Relaxed structures from a DFT study of interstitial C at the Σ3 (112)[1-10] symmetric tilt grain boundary in CsCl-type RuAl

They can include metastable forms and reference structures, such as a clean host or a free molecule. Learned potentials proposed many of the starting structures, and made any amorphous part.

A bicrystal and its third vector (88 Al, 1 C and 88 Ru atoms), relaxed in r2SCAN:
177
Lattice="8.4373 5.1668 0 -8.4373 5.1668 0 0 0 27.1341" pbc="T T T"
Al 1.054 0.951 0
Ru -3.164 3.516 0
Ru 1.054 3.516 0
Ru 5.272 3.516 0
Al -3.163 6.118 0
Al 1.054 6.117 0
Al 5.272 6.118 0
Ru 1.054 8.683 0
Ru -5.273 5.134 1.255
Ru -1.055 5.134 1.256
Ru 3.164 5.134 1.256
Ru 7.382 5.134 1.255
Al -1.055 2.573 1.363
Al 3.163 2.573 1.363
Al -1.056 7.738 1.362
Al 3.165 7.738 1.362
Ru 1.055 1.68 2.455
Al -3.164 4.269 2.518
Al 1.054 4.269 2.519
Al 5.272 4.269 2.518
Ru -3.165 6.847 2.456
Ru 1.054 6.847 2.455
Ru 5.274 6.847 2.456
Al 1.054 9.436 2.516
Al -1.055 0.879 3.746
Ru -5.274 3.455 3.736
Ru -1.056 3.456 3.739
Ru 3.164 3.456 3.739
Al -5.272 6.045 3.746
Al -1.054 6.045 3.746
Al 3.164 6.045 3.746
Ru -1.055 8.622 3.736
Al -3.167 2.574 4.922
Al 1.054 2.574 4.92
Ru -7.383 5.165 4.927
Ru -3.163 5.165 4.931
Ru 1.055 5.165 4.933
Ru 5.273 5.165 4.931
Al -3.163 7.741 4.922
Al 1.054 7.739 4.916
Ru -1.057 1.743 6.168
Al -5.272 4.324 6.164
Al -1.056 4.326 6.173
Al 3.165 4.326 6.173
Ru -5.273 6.909 6.168
Ru -1.054 6.907 6.17
Ru 3.161 6.906 6.17
Al -1.055 9.491 6.164
Al 1.053 0.849 7.352
Ru -3.167 3.436 7.37
Ru 1.055 3.437 7.365
Ru 5.276 3.436 7.37
Al -3.163 6.02 7.364
Al 1.053 6.016 7.374
Al 5.269 6.02 7.364
Ru 1.055 8.597 7.356
Al -1.058 2.606 8.615
Al 3.168 2.606 8.615
Ru -5.272 5.179 8.59
Ru -1.061 5.178 8.609
Ru 3.168 5.178 8.609
Ru 7.379 5.179 8.59
Al -1.05 7.769 8.619
Al 3.159 7.769 8.619
Al 1.053 9.456 9.748
Ru 1.054 1.72 9.774
Al -3.175 4.304 9.793
Al 1.054 4.316 9.783
Al 5.282 4.304 9.793
Ru -3.161 6.89 9.799
Ru 1.054 6.888 9.809
Ru 5.27 6.89 9.799
Al -1.074 0.912 10.995
Al -5.254 6.079 10.995
Al -1.062 6.077 11.035
Al 3.171 6.077 11.035
Ru -5.27 3.494 11.088
Ru -1.079 3.506 11.087
Ru 3.186 3.506 11.087
Ru -1.06 8.66 11.088
Al 1.054 2.729 12.046
Al -3.164 2.588 12.19
Ru -7.383 5.178 12.188
Al -3.165 7.755 12.19
Al 1.054 7.763 12.202
Ru -3.186 5.202 12.305
Ru 1.054 5.23 12.301
Ru 5.296 5.202 12.305
C 1.054 1.394 13.566
Ru -0.969 1.627 13.566
Al -5.297 4.193 13.565
Al -1.066 4.243 13.566
Al 3.174 4.243 13.565
Ru -5.36 6.793 13.566
Ru -1.065 6.829 13.566
Ru 3.174 6.829 13.566
Al -1.032 9.36 13.566
Ru -3.188 5.204 14.827
Ru 1.054 5.232 14.83
Ru 5.294 5.204 14.828
Al -3.164 2.59 14.942
Ru -7.384 5.18 14.945
Al -3.165 7.757 14.942
Al 1.054 7.765 14.929
Al 1.054 2.731 15.085
Ru -5.269 3.496 16.043
Ru -1.078 3.507 16.044
Ru 3.187 3.508 16.044
Ru -1.059 8.662 16.043
Al -1.075 0.913 16.137
Al -5.255 6.08 16.138
Al -1.063 6.078 16.098
Al 3.17 6.079 16.098
Al -3.174 4.305 17.34
Al 1.055 4.318 17.349
Al 5.283 4.305 17.34
Ru -3.161 6.892 17.333
Ru 1.054 6.89 17.323
Ru 5.269 6.892 17.333
Ru 1.054 1.721 17.358
Al 1.055 9.457 17.386
Al -1.06 2.608 18.518
Al 3.167 2.608 18.518
Ru -5.271 5.181 18.542
Ru -1.06 5.18 18.524
Ru 3.169 5.179 18.524
Ru 7.381 5.181 18.542
Al -1.051 7.77 18.513
Al 3.158 7.77 18.513
Al 1.055 0.849 19.781
Ru -3.168 3.437 19.763
Ru 1.054 3.437 19.767
Ru 5.275 3.437 19.763
Al -3.161 6.02 19.769
Al 1.055 6.017 19.759
Al 5.271 6.02 19.769
Ru 1.054 8.598 19.777
Ru -1.056 1.743 20.966
Al -5.273 4.325 20.969
Al -1.057 4.327 20.96
Al 3.164 4.327 20.96
Ru -5.272 6.91 20.966
Ru -1.052 6.907 20.964
Ru 3.162 6.907 20.964
Al -1.057 9.492 20.969
Al -3.166 2.574 22.211
Al 1.055 2.574 22.214
Ru -7.384 5.165 22.207
Ru -3.164 5.165 22.202
Ru 1.054 5.164 22.2
Ru 5.272 5.165 22.202
Al -3.161 7.741 22.211
Al 1.055 7.738 22.217
Al -1.056 0.878 23.388
Ru -5.273 3.455 23.399
Ru -1.055 3.455 23.395
Ru 3.164 3.455 23.395
Al -5.273 6.045 23.388
Al -1.055 6.044 23.387
Al 3.163 6.044 23.387
Ru -1.054 8.621 23.399
Al -3.164 4.269 24.616
Al 1.055 4.269 24.615
Al 5.273 4.269 24.616
Al 1.055 9.436 24.618
Ru 1.054 1.679 24.68
Ru -3.165 6.846 24.679
Ru 1.054 6.847 24.68
Ru 5.273 6.846 24.679
Al -1.055 2.573 25.771
Al 3.163 2.573 25.771
Al -1.056 7.738 25.772
Al 3.165 7.738 25.772
Ru -5.273 5.134 25.879
Ru -1.055 5.134 25.878
Ru 3.164 5.134 25.878
Ru 7.382 5.134 25.879

A bicrystal and its third vector (88 Al and 88 Ru atoms), relaxed in r2SCAN:
176
Lattice="8.4373 5.1668 0 -8.4373 5.1668 0 0 0 27.066" pbc="T T T"
Al 1.055 0.944 0
Ru -3.164 3.508 0
Ru 1.055 3.508 0
Ru 5.273 3.508 0
Al -3.164 6.111 0
Al 1.055 6.111 0
Al 5.273 6.111 0
Ru 1.055 8.675 0
Ru -5.273 5.127 1.255
Ru -1.055 5.127 1.255
Ru 3.164 5.127 1.255
Ru 7.383 5.127 1.255
Al -1.055 2.566 1.363
Al 3.164 2.566 1.363
Al -1.055 7.732 1.363
Al 3.164 7.732 1.363
Ru 1.055 1.675 2.456
Al -3.164 4.264 2.518
Al 1.055 4.264 2.518
Al 5.273 4.264 2.518
Ru -3.164 6.842 2.456
Ru 1.055 6.842 2.456
Ru 5.273 6.842 2.456
Al 1.055 9.431 2.518
Al -1.055 0.873 3.745
Ru -5.273 3.45 3.737
Ru -1.055 3.45 3.737
Ru 3.164 3.45 3.737
Al -5.273 6.039 3.745
Al -1.055 6.039 3.745
Al 3.164 6.039 3.745
Ru -1.055 8.617 3.737
Al -3.164 2.568 4.921
Al 1.055 2.568 4.921
Ru -7.383 5.159 4.932
Ru -3.164 5.159 4.932
Ru 1.055 5.159 4.932
Ru 5.273 5.159 4.932
Al -3.164 7.735 4.921
Al 1.055 7.735 4.921
Ru -1.055 1.735 6.167
Al -5.273 4.32 6.169
Al -1.055 4.32 6.169
Al 3.164 4.32 6.169
Ru -5.273 6.902 6.167
Ru -1.055 6.902 6.167
Ru 3.164 6.902 6.167
Al -1.055 9.486 6.169
Al 1.055 0.847 7.364
Ru -3.164 3.432 7.366
Ru 1.055 3.432 7.366
Ru 5.273 3.432 7.366
Al -3.164 6.014 7.364
Al 1.055 6.014 7.364
Al 5.273 6.014 7.364
Ru 1.055 8.599 7.366
Al -1.055 2.599 8.612
Al 3.164 2.599 8.612
Ru -5.273 5.174 8.601
Ru -1.055 5.174 8.601
Ru 3.164 5.174 8.601
Ru 7.383 5.174 8.601
Al -1.055 7.766 8.612
Al 3.164 7.766 8.612
Ru 1.055 1.717 9.796
Al -3.164 4.294 9.788
Al 1.055 4.294 9.788
Al 5.273 4.294 9.788
Ru -3.164 6.884 9.796
Ru 1.055 6.884 9.796
Ru 5.273 6.884 9.796
Al 1.055 9.461 9.788
Al -1.055 0.903 11.015
Al -5.273 6.07 11.015
Al -1.055 6.07 11.015
Al 3.164 6.07 11.015
Ru -5.273 3.492 11.077
Ru -1.055 3.492 11.077
Ru 3.164 3.492 11.077
Ru -1.055 8.658 11.077
Al -3.164 2.601 12.17
Al 1.055 2.601 12.17
Al -3.164 7.768 12.17
Al 1.055 7.768 12.17
Ru -7.383 5.207 12.278
Ru -3.164 5.207 12.278
Ru 1.055 5.207 12.278
Ru 5.273 5.207 12.278
Ru -1.055 1.659 13.533
Al -5.273 4.223 13.533
Al -1.055 4.223 13.533
Al 3.164 4.223 13.533
Ru -5.273 6.825 13.533
Ru -1.055 6.825 13.533
Ru 3.164 6.825 13.533
Al -1.055 9.39 13.533
Ru -7.383 5.207 14.788
Ru -3.164 5.207 14.788
Ru 1.055 5.207 14.788
Ru 5.273 5.207 14.788
Al -3.164 2.601 14.896
Al 1.055 2.601 14.896
Al -3.164 7.768 14.896
Al 1.055 7.768 14.896
Ru -5.273 3.492 15.989
Ru -1.055 3.492 15.989
Ru 3.164 3.492 15.989
Ru -1.055 8.658 15.989
Al -1.055 0.903 16.051
Al -5.273 6.07 16.051
Al -1.055 6.07 16.051
Al 3.164 6.07 16.051
Ru 1.055 1.717 17.27
Al -3.164 4.294 17.278
Al 1.055 4.294 17.278
Al 5.273 4.294 17.278
Ru -3.164 6.884 17.27
Ru 1.055 6.884 17.27
Ru 5.273 6.884 17.27
Al 1.055 9.461 17.278
Al -1.055 2.599 18.454
Al 3.164 2.599 18.454
Ru -5.273 5.174 18.465
Ru -1.055 5.174 18.465
Ru 3.164 5.174 18.465
Ru 7.383 5.174 18.465
Al -1.055 7.766 18.454
Al 3.164 7.766 18.454
Al 1.055 0.847 19.702
Ru -3.164 3.432 19.7
Ru 1.055 3.432 19.7
Ru 5.273 3.432 19.7
Al -3.164 6.014 19.702
Al 1.055 6.014 19.702
Al 5.273 6.014 19.702
Ru 1.055 8.599 19.7
Ru -1.055 1.735 20.899
Al -5.273 4.32 20.897
Al -1.055 4.32 20.897
Al 3.164 4.32 20.897
Ru -5.273 6.902 20.899
Ru -1.055 6.902 20.899
Ru 3.164 6.902 20.899
Al -1.055 9.486 20.897
Al -3.164 2.568 22.145
Al 1.055 2.568 22.145
Ru -7.383 5.159 22.134
Ru -3.164 5.159 22.134
Ru 1.055 5.159 22.134
Ru 5.273 5.159 22.134
Al -3.164 7.735 22.145
Al 1.055 7.735 22.145
Al -1.055 0.873 23.321
Ru -5.273 3.45 23.329
Ru -1.055 3.45 23.329
Ru 3.164 3.45 23.329
Al -5.273 6.039 23.321
Al -1.055 6.039 23.321
Al 3.164 6.039 23.321
Ru -1.055 8.617 23.329
Al -3.164 4.264 24.548
Al 1.055 4.264 24.548
Al 5.273 4.264 24.548
Al 1.055 9.431 24.548
Ru 1.055 1.675 24.61
Ru -3.164 6.842 24.61
Ru 1.055 6.842 24.61
Ru 5.273 6.842 24.61
Al -1.055 2.566 25.703
Al 3.164 2.566 25.703
Al -1.055 7.732 25.703
Al 3.164 7.732 25.703
Ru -5.273 5.127 25.811
Ru -1.055 5.127 25.811
Ru 3.164 5.127 25.811
Ru 7.383 5.127 25.811

A bicrystal and its third vector (44 Al, 1 C and 44 Ru atoms), relaxed in r2SCAN:
89
Lattice="4.2186 5.1668 0.0001 -4.2186 5.1668 0.0001 -0.0001 0.0004 27.2005" pbc="T T T"
Ru 1.055 3.514 0.001
Al -3.164 6.118 0.001
Al 1.055 6.118 0.001
Ru 1.055 8.681 0.001
Ru -1.054 5.136 1.256
Ru 3.164 5.136 1.256
Al -1.055 2.573 1.363
Al -1.055 7.74 1.363
Ru 1.055 1.68 2.457
Al -3.164 4.269 2.516
Al 1.055 4.269 2.518
Ru 1.055 6.847 2.456
Ru -1.054 3.455 3.739
Al -1.055 6.045 3.747
Al 3.164 6.045 3.747
Ru -1.055 8.621 3.739
Al 1.055 2.572 4.922
Ru -3.164 5.163 4.928
Ru 1.055 5.163 4.932
Al 1.055 7.736 4.917
Ru -1.054 1.741 6.172
Al -1.054 4.325 6.17
Al 3.163 4.325 6.17
Ru -1.056 6.908 6.172
Ru 1.055 3.431 7.374
Al -3.164 6.008 7.358
Al 1.055 6.015 7.367
Ru 1.055 8.593 7.359
Al -1.055 2.6 8.624
Ru -1.051 5.174 8.599
Ru 3.16 5.174 8.599
Al -1.054 7.767 8.624
Ru 1.055 1.709 9.786
Al -3.164 4.294 9.751
Al 1.055 4.309 9.798
Ru 1.055 6.889 9.803
Al -1.034 6.075 11.017
Al 3.143 6.075 11.017
Ru -1.076 3.497 11.097
Ru -1.033 8.664 11.097
Al 1.055 2.707 12.065
Ru -3.164 5.162 12.223
Al 1.055 7.736 12.219
Ru 1.055 5.217 12.316
C 1.055 1.379 13.602
Ru -0.971 1.619 13.602
Al -1.039 4.201 13.602
Al 3.148 4.201 13.602
Ru -1.139 6.786 13.602
Ru 1.055 5.217 14.887
Ru -3.164 5.162 14.98
Al 1.054 7.736 14.984
Al 1.055 2.707 15.138
Ru -1.076 3.497 16.107
Ru -1.033 8.664 16.107
Al -1.034 6.075 16.187
Al 3.143 6.075 16.187
Ru 1.055 1.71 17.417
Al 1.055 4.309 17.405
Ru 1.055 6.889 17.4
Al -3.164 4.294 17.452
Al -1.055 2.601 18.579
Ru -1.051 5.174 18.604
Ru 3.16 5.174 18.604
Al -1.055 7.767 18.579
Ru 1.055 3.431 19.829
Al -3.164 6.009 19.845
Al 1.055 6.015 19.836
Ru 1.055 8.593 19.845
Ru -1.054 1.741 21.031
Al -1.054 4.325 21.034
Al 3.163 4.325 21.034
Ru -1.056 6.908 21.031
Al 1.055 2.572 22.281
Ru -3.164 5.163 22.275
Ru 1.055 5.163 22.271
Al 1.055 7.736 22.286
Ru -1.054 3.455 23.464
Al -1.055 6.045 23.456
Al 3.164 6.045 23.456
Ru -1.055 8.621 23.464
Ru 1.055 1.68 24.747
Al -3.164 4.269 24.687
Al 1.055 4.269 24.685
Ru 1.055 6.847 24.747
Al -1.055 2.573 25.84
Al -1.055 7.739 25.84
Ru -1.055 5.136 25.947
Ru 3.164 5.136 25.947

A bicrystal and its third vector (44 Al and 44 Ru atoms), relaxed in r2SCAN:
88
Lattice="4.2186 5.1668 0 -4.2186 5.1668 0 0 0 27.0579" pbc="T T T"
Ru 1.055 3.512 0
Al -3.164 6.116 0
Al 1.055 6.116 0
Ru 1.055 8.679 0
Ru -1.055 5.134 1.254
Ru 3.164 5.134 1.254
Al -1.055 2.571 1.361
Al -1.055 7.738 1.361
Ru 1.055 1.678 2.455
Al -3.164 4.267 2.515
Al 1.055 4.267 2.515
Ru 1.055 6.845 2.455
Ru -1.055 3.453 3.736
Al -1.055 6.042 3.743
Al 3.164 6.042 3.743
Ru -1.055 8.619 3.736
Al 1.055 2.569 4.919
Ru -3.164 5.16 4.929
Ru 1.055 5.16 4.929
Al 1.055 7.736 4.919
Ru -1.055 1.736 6.165
Al -1.055 4.321 6.168
Al 3.164 4.321 6.168
Ru -1.055 6.903 6.165
Ru 1.055 3.431 7.363
Al -3.164 6.012 7.361
Al 1.055 6.012 7.361
Ru 1.055 8.597 7.363
Al -1.055 2.598 8.61
Ru -1.055 5.174 8.6
Ru 3.164 5.174 8.6
Al -1.055 7.765 8.61
Ru 1.055 1.714 9.793
Al -3.164 4.292 9.786
Al 1.055 4.292 9.786
Ru 1.055 6.881 9.793
Al -1.055 6.067 11.014
Al 3.164 6.067 11.014
Ru -1.055 3.489 11.074
Ru -1.055 8.655 11.074
Al 1.055 2.596 12.168
Al 1.055 7.763 12.168
Ru -3.164 5.2 12.275
Ru 1.055 5.2 12.275
Ru -1.055 1.654 13.529
Al -1.055 4.217 13.529
Al 3.164 4.217 13.529
Ru -1.055 6.821 13.529
Ru -3.164 5.2 14.783
Ru 1.055 5.2 14.783
Al 1.055 2.596 14.89
Al 1.055 7.763 14.89
Ru -1.055 3.489 15.984
Al -1.055 6.067 16.044
Al 3.164 6.067 16.044
Ru -1.055 8.655 15.984
Ru 1.055 1.714 17.265
Al -3.164 4.292 17.272
Al 1.055 4.292 17.272
Ru 1.055 6.881 17.265
Al -1.055 2.598 18.448
Al -1.055 7.765 18.448
Ru -1.055 5.174 18.458
Ru 3.164 5.174 18.458
Ru 1.055 3.431 19.694
Al -3.164 6.012 19.697
Al 1.055 6.012 19.697
Ru 1.055 8.597 19.694
Ru -1.055 1.736 20.892
Al -1.055 4.321 20.89
Al 3.164 4.321 20.89
Ru -1.055 6.903 20.892
Al 1.055 2.569 22.139
Ru -3.164 5.16 22.129
Ru 1.055 5.16 22.129
Al 1.055 7.736 22.139
Ru -1.055 3.453 23.322
Al -1.055 6.042 23.315
Al 3.164 6.042 23.315
Ru -1.055 8.619 23.322
Al -3.164 4.267 24.543
Al 1.055 4.267 24.543
Ru 1.055 1.678 24.603
Ru 1.055 6.845 24.603
Al -1.055 2.571 25.697
Al -1.055 7.738 25.697
Ru -1.055 5.134 25.804
Ru 3.164 5.134 25.804

A bicrystal and its third vector (22 Al, 1 C and 22 Ru atoms), relaxed in r2SCAN:
45
Lattice="4.2186 0 0 0 5.1668 -0.0001 0 -0.0003 27.3581" pbc="T T T"
Al 1.055 0.95 0
Ru 1.055 3.516 0
Ru 3.164 5.138 1.257
Al 3.164 2.575 1.361
Ru 1.055 1.68 2.457
Al 1.055 4.269 2.512
Al 3.164 0.882 3.748
Ru 3.164 3.458 3.737
Al 1.055 2.57 4.917
Ru 1.055 5.162 4.928
Ru 3.164 1.743 6.175
Al 3.164 4.326 6.165
Al 1.055 0.84 7.361
Ru 1.055 3.423 7.362
Ru 3.164 0.004 8.59
Al 3.164 2.603 8.634
Ru 1.055 1.721 9.797
Al 1.055 4.305 9.769
Al 3.164 0.909 10.983
Ru 3.164 3.501 11.127
Al 1.055 2.676 12.106
Ru 1.055 0.038 12.284
C 1.055 1.39 13.679
Ru 3.164 1.572 13.679
Al 3.164 4.162 13.679
Ru 1.055 0.038 15.074
Al 1.055 2.676 15.252
Ru 3.164 3.501 16.231
Al 3.164 0.909 16.375
Ru 1.055 1.722 17.561
Al 1.055 4.306 17.589
Al 3.164 2.603 18.724
Ru 3.164 0.004 18.768
Al 1.055 0.841 19.997
Ru 1.055 3.423 19.996
Ru 3.164 1.743 21.183
Al 3.164 4.326 21.193
Al 1.055 2.57 22.441
Ru 1.055 5.163 22.43
Al 3.164 0.883 23.61
Ru 3.164 3.459 23.621
Al 1.055 4.269 24.847
Ru 1.055 1.68 24.901
Al 3.164 2.575 25.998
Ru 3.164 5.138 26.1

A bicrystal and its third vector (RuAl), relaxed in r2SCAN:
{"group": "Pmmn", "origin": 2, "cell": {"a": 4.219, "b": 27.059, "c": 5.167}, "sites": [["Al", "2b", 0.25, 0.75, 0.8172], ["Al", "4e", 0.25, 0.022, 0.8362], ["Al", "4e", 0.25, 0.1116, 0.1695], ["Al", "4e", 0.25, 0.1997, 0.4972], ["Al", "4e", 0.25, 0.5682, 0.503], ["Al", "4e", 0.25, 0.657, 0.1743], ["Ru", "2b", 0.25, 0.75, 0.321], ["Ru", "4e", 0.25, 0.0221, 0.3359], ["Ru", "4e", 0.25, 0.1119, 0.6682], ["Ru", "4e", 0.25, 0.2036, 0.9931], ["Ru", "4e", 0.25, 0.5678, 0.0015], ["Ru", "4e", 0.25, 0.6593, 0.6752]]}
